Relaxed surfaces of In3Te9Y4 (R-3m)

Miller indices refer to the conventional cell with roughly a = 4.3 Å, c = 97.1 Å. A slab's termination, or an adsorbate's site, needn't be the most stable one. Unless it was free, the lattice is the bulk crystal's, which may come from another functional.

A (0001) slab (In3Te9Y4), relaxed in r2SCAN+rVV10 with the first 10 atoms held:
16
Lattice="4.3532 0 0 -2.1766 3.77 0 0 0 44.0933" pbc="T T F"
In 0 0 13.145
Te 0 2.513 15.05
Y 2.177 1.257 17.046
Te 0 0 18.64
Te 0 2.513 21.949
Y 2.177 1.257 23.522
Te 0 0 25.551
In 0 2.513 27.429
Te 2.177 1.257 29.196
In 0 0 30.964
Te 0 0 7.658
Y 0 2.513 9.24
Te 2.177 1.257 11.256
Te 0 2.513 32.85
Y 2.177 1.257 34.877
Te 0 0 36.452
